Relaxed point defects in HfTa3C4 (P2/c)

Each is one defect in a periodic cell, named by the atoms that it adds and removes. Nearby atoms may have rearranged, and its site needn't be the most stable one. Unless it was free, the lattice is the bulk crystal's, which may come from another functional.

One C vacancy (C47Hf12Ta36), relaxed in r2SCAN:
95
Lattice="-7.3493 6.3666 5.1918 14.6985 0 -10.3836 5.5064 0 -15.5829" pbc="T T T"
C 17.881 0.815 -23.374
Ta 16.054 0.744 -22.047
C 14.258 0.81 -20.769
C 14.252 3.963 -20.764
Hf 12.411 0.78 -19.48
Ta 15.153 2.392 -19.493
Ta 12.338 3.969 -19.497
C 10.528 0.815 -18.181
C 16.044 0.806 -18.183
C 13.328 2.407 -18.164
C 10.54 3.965 -18.18
Ta 14.222 0.753 -16.871
Ta 8.699 0.864 -16.86
Ta 11.485 2.396 -16.862
Ta 8.784 3.969 -16.945
Hf 11.491 5.573 -16.876
C 6.909 0.815 -15.582
C 12.425 0.817 -15.573
C 9.632 2.401 -15.592
C 12.413 3.96 -15.572
C 9.624 5.559 -15.586
Hf 5.071 0.819 -14.293
Hf 10.566 0.801 -14.288
Ta 7.825 2.369 -14.268
Ta 13.329 2.416 -14.284
Ta 10.475 3.977 -14.307
Ta 4.994 3.969 -14.216
Ta 7.834 5.624 -14.241
C 8.684 0.833 -13.006
C 14.214 0.816 -12.979
C 5.973 2.402 -12.978
C 11.496 2.414 -12.971
C 3.201 3.967 -12.999
C 8.707 3.973 -12.997
C 5.983 5.558 -12.979
Ta 12.398 0.776 -11.656
Ta 6.87 0.864 -11.685
Ta 4.124 2.399 -11.686
Ta 9.649 2.417 -11.684
Ta 1.404 3.973 -11.702
Ta 6.907 3.975 -11.744
Hf 4.128 5.567 -11.676
Hf 9.657 5.552 -11.683
C 5.082 0.808 -10.381
C 10.584 0.817 -10.386
C 2.277 2.401 -10.406
C 7.792 2.403 -10.395
C 5.074 3.959 -10.361
C 10.583 3.962 -10.374
C 2.261 5.557 -10.398
C 7.782 5.555 -10.387
Hf 3.231 0.803 -9.093
Hf 8.736 0.787 -9.083
Ta 5.972 2.384 -9.088
Ta 11.493 2.391 -9.102
Ta 8.654 3.969 -9.098
Ta 0.448 5.554 -9.105
Ta 5.967 5.579 -9.081
Ta 3.196 3.968 -9.042
C 6.873 0.796 -7.778
C 4.148 2.396 -7.78
C 9.668 2.406 -7.78
C 1.357 3.97 -7.8
C 6.875 3.963 -7.792
C -1.355 5.552 -7.791
C 4.154 5.559 -7.786
Ta 5.055 0.834 -6.469
Ta 2.276 2.387 -6.502
Ta 7.837 2.39 -6.469
Ta -0.422 3.974 -6.524
Ta 5.077 3.968 -6.534
Hf 2.286 5.577 -6.493
Hf 7.826 5.565 -6.483
C 3.241 0.81 -5.193
C 0.438 2.405 -5.21
C 5.953 2.397 -5.195
C 3.22 3.959 -5.191
C 0.423 5.551 -5.205
C 5.943 5.558 -5.193
Hf 1.394 0.809 -3.895
Ta 4.122 2.395 -3.895
Ta -1.372 5.522 -3.895
Ta 4.125 5.565 -3.893
Ta 1.369 3.97 -3.828
C 2.314 2.398 -2.593
C -0.475 3.969 -2.602
C -3.183 5.544 -2.595
C 2.324 5.558 -2.593
Ta 0.412 2.353 -1.346
Ta -2.243 3.975 -1.318
Hf 0.445 5.581 -1.306
C -1.403 2.399 -0.008
C -1.413 5.554 0
Ta -3.213 5.552 1.289
C -5.02 5.546 2.594
